Relaxed structures: Ag(111) on BaO-ended BaTiO3(001) (cubic perovskite structure)

The metal film is strained to fit the substrate, and the learned potential PET-MAD placed it. DFT then relaxed the substrate's upper half and the film's two nearest planes, with the rest of the film rigid.

The substrate's slab alone (15 Ba, 45 O and 15 Ti atoms), relaxed in r2SCAN+rVV10:
75
Lattice="3.9824 3.9824 0 -7.9648 11.9472 0 0 0 31.8024" pbc="T T F"
O -0.102 1.928 5.5
O -2.054 3.88 5.5
O 1.928 3.88 5.5
O -0.102 5.91 5.5
O -2.054 7.863 5.5
O -4.084 9.892 5.5
O -0.102 9.892 5.5
O -6.037 11.845 5.5
O -2.054 11.845 5.5
O -4.084 13.875 5.5
Ti 2.067 2.065 5.63
Ti -1.915 6.048 5.63
Ti 2.067 6.048 5.63
Ti -5.898 10.03 5.63
Ti -1.915 10.03 5.63
Ba 0.009 0.009 7.445
Ba 0.009 3.991 7.445
Ba -3.973 7.973 7.445
Ba 0.009 7.974 7.445
Ba -3.973 11.956 7.445
O 1.979 1.978 7.501
O -2.004 5.961 7.501
O 1.979 5.961 7.501
O -5.986 9.943 7.501
O -2.004 9.943 7.501
O 0 1.991 9.521
Ti 1.991 1.991 9.521
O -1.991 3.982 9.521
O 1.991 3.982 9.521
O -3.982 5.974 9.521
Ti -1.991 5.974 9.521
O 0 5.974 9.521
Ti 1.991 5.974 9.521
O -1.991 7.965 9.521
Ti -5.974 9.956 9.521
O -3.982 9.956 9.521
Ti -1.991 9.956 9.521
O -5.974 11.947 9.521
O -1.991 11.947 9.521
O -3.982 13.938 9.521
O 1.994 1.994 11.481
Ba -0.004 3.979 11.467
Ba 3.978 3.979 11.466
O -1.988 5.976 11.481
O 1.994 5.977 11.481
Ba -3.987 7.962 11.467
Ba -0.004 7.961 11.467
O -5.97 9.959 11.481
O -1.988 9.959 11.481
Ba -3.987 11.944 11.466
O 0.015 1.998 13.523
Ti 1.964 1.967 13.547
O -1.984 3.997 13.524
O 1.999 3.996 13.523
O -3.967 5.981 13.524
Ti -2.018 5.951 13.547
O 0.015 5.981 13.524
Ti 1.965 5.95 13.547
O -1.984 7.979 13.524
Ti -6.001 9.933 13.548
Ti -2.018 9.933 13.547
O -3.967 9.963 13.524
O -5.966 11.96 13.523
O -1.984 11.962 13.524
O -3.967 13.946 13.523
O 2 1.998 15.437
Ba -0.012 3.972 15.404
Ba 3.97 3.972 15.404
O -1.984 5.981 15.439
O 1.999 5.981 15.439
Ba -3.994 7.955 15.403
Ba -0.012 7.956 15.403
O -5.966 9.963 15.44
O -1.983 9.963 15.439
Ba -3.995 11.938 15.405

The substrate's slab alone (15 Ba, 45 O and 15 Ti atoms), relaxed in r2SCAN+rVV10:
75
Lattice="3.9824 3.9824 0 -7.9648 11.9472 0 0 0 31.8024" pbc="T T F"
O -0.102 1.928 5.5
O -2.054 3.88 5.5
O 1.928 3.88 5.5
O -0.102 5.91 5.5
O -2.054 7.863 5.5
O -4.084 9.892 5.5
O -0.102 9.892 5.5
O -6.037 11.845 5.5
O -2.054 11.845 5.5
O -4.084 13.875 5.5
Ti 2.067 2.065 5.63
Ti -1.915 6.048 5.63
Ti 2.067 6.048 5.63
Ti -5.898 10.03 5.63
Ti -1.915 10.03 5.63
Ba 0.009 0.009 7.445
Ba 0.009 3.991 7.445
Ba -3.973 7.973 7.445
Ba 0.009 7.974 7.445
Ba -3.973 11.956 7.445
O 1.979 1.978 7.501
O -2.004 5.961 7.501
O 1.979 5.961 7.501
O -5.986 9.943 7.501
O -2.004 9.943 7.501
O 0 1.991 9.521
Ti 1.991 1.991 9.521
O -1.991 3.982 9.521
O 1.991 3.982 9.521
O -3.982 5.974 9.521
Ti -1.991 5.974 9.521
O 0 5.974 9.521
Ti 1.991 5.974 9.521
O -1.991 7.965 9.521
Ti -5.974 9.956 9.521
O -3.982 9.956 9.521
Ti -1.991 9.956 9.521
O -5.974 11.947 9.521
O -1.991 11.947 9.521
O -3.982 13.938 9.521
O 1.986 1.994 11.475
Ba 0.004 3.977 11.461
O -1.996 5.977 11.475
O 1.986 5.977 11.475
Ba -3.979 7.959 11.461
Ba 0.004 7.959 11.461
O -5.978 9.959 11.475
O -1.996 9.959 11.475
Ba -7.961 11.941 11.461
Ba -3.979 11.941 11.461
O -0.019 1.999 13.516
O -2.001 4 13.516
O 1.982 4 13.516
Ti -1.963 5.941 13.539
Ti 2.02 5.941 13.539
O -0.019 5.981 13.516
O -2 7.982 13.516
Ti -5.945 9.923 13.539
Ti -1.963 9.923 13.539
O -4.001 9.963 13.516
O -0.019 9.963 13.516
O -5.983 11.964 13.516
O -2.001 11.964 13.516
Ti -5.945 13.905 13.539
O -4.001 13.946 13.516
O 1.98 2 15.429
Ba 0.012 3.967 15.395
O -2.002 5.983 15.429
O 1.98 5.983 15.429
Ba -3.971 7.949 15.395
Ba 0.012 7.95 15.395
O -5.985 9.965 15.429
O -2.002 9.965 15.429
Ba -7.953 11.932 15.395
Ba -3.971 11.932 15.395

The strained film alone (48 Ag atoms), relaxed in r2SCAN+rVV10:
48
Lattice="3.9824 3.9824 0 -7.9648 11.9472 0 0 0 31.8024" pbc="T T F"
Ag -0.448 2.543 17.59
Ag 1.543 4.535 17.59
Ag -1.112 5.198 17.59
Ag -3.767 5.862 17.59
Ag 0.879 7.19 17.59
Ag -1.776 7.853 17.59
Ag -4.431 8.517 17.59
Ag -2.439 10.508 17.59
Ag -5.094 11.172 17.59
Ag -7.749 11.836 17.59
Ag -3.103 13.163 17.59
Ag -5.758 13.827 17.59
Ag 0.689 1.401 20.038
Ag 2.68 3.392 20.038
Ag 0.025 4.056 20.038
Ag -2.63 4.72 20.038
Ag 2.016 6.047 20.038
Ag -0.639 6.711 20.038
Ag -3.294 7.375 20.038
Ag -1.302 9.366 20.038
Ag -3.957 10.03 20.038
Ag -6.612 10.693 20.038
Ag -1.966 12.021 20.038
Ag -4.621 12.684 20.038
Ag 1.146 2.925 22.454
Ag -1.509 3.589 22.454
Ag 3.137 4.916 22.454
Ag 0.482 5.58 22.454
Ag -2.173 6.244 22.454
Ag -0.182 8.235 22.454
Ag -2.837 8.898 22.454
Ag -5.492 9.562 22.454
Ag -0.846 10.89 22.454
Ag -3.5 11.553 22.454
Ag -6.155 12.217 22.454
Ag -4.164 14.208 22.454
Ag -0.403 2.482 24.807
Ag 1.588 4.474 24.807
Ag -1.067 5.137 24.807
Ag -3.722 5.801 24.807
Ag 0.924 7.129 24.807
Ag -1.731 7.792 24.807
Ag -4.385 8.456 24.807
Ag -2.394 10.447 24.807
Ag -5.049 11.111 24.807
Ag -7.704 11.775 24.807
Ag -3.058 13.102 24.807
Ag -5.713 13.766 24.807
